Computed properties of Li2Ba2ZrSeS4 (C2/m)

Li2Ba2ZrSeS4 was derived from Li2Ba2ZrS5 (C2/m; itself a constructed crystal) by replacing 20% of the S by Se in an ordered pattern.

How was it computed?
r2SCAN: meta-GGA DFT, gave the structure
HSE06: hybrid DFT, at the r2SCAN geometry
PBEsol: plane-wave DFT, relaxed for itself

Computing times, on virtual CPUs of a shared AMD EPYC server
Method | k-points | One run
r2SCAN | 6×6×6 | 1.8 min on 1 CPU
PBEsol | 6×6×6 | 69 s on 1 CPU
HSE06 | 4×4×4 | 65 s on 2 CPUs
One run is the wall time to compute the 10-atom cell from scratch, at fixed geometry with those k-points, plus any analysis of its bands, orbitals and charges, which differs between methods.

The formation energy's elemental references include the S8 molecule.

Where are the atoms?
data_Li2Ba2ZrSeS4
_symmetry_space_group_name_H-M 'C2/m'
_symmetry_Int_Tables_number 12
_cell_length_a 13.756
_cell_length_b 4.04
_cell_length_c 10.009
_cell_angle_alpha 90
_cell_angle_beta 118.3
_cell_angle_gamma 90
loop_
_atom_site_label
_atom_site_fract_x
_atom_site_fract_y
_atom_site_fract_z
Li1 0.5726 0 0.315
Se1 0 0.5 0.5
S1 0.1507 0 0.273
S2 0.401 0 0.0622
Zr1 0 0 0
Ba1 0.1766 0 0.7362

What does the calculation predict?
Band gap (eV): r2SCAN gives 0.92, HSE06 gives 1.45, PBEsol gives 0.50
Formation energy (eV/atom): r2SCAN gives −2.001, PBEsol gives −1.767
Volume per atom (Å³): r2SCAN gives 24.48, PBEsol gives 23.49
Bulk modulus (GPa): PBEsol gives 44

In r2SCAN the gap is indirect; the valence edge is mainly Se p; the conduction edge is mainly Zr d.

What is known of its stability?
At 0 K, r2SCAN finds a vibration that is very soft or unstable, though PBEsol finds no imaginary vibration at the zone centre. Its r2SCAN energy of mixing from Li2Ba2ZrS5 and Li2Ba2ZrSe5 in the C2/m structure is +5 meV/atom.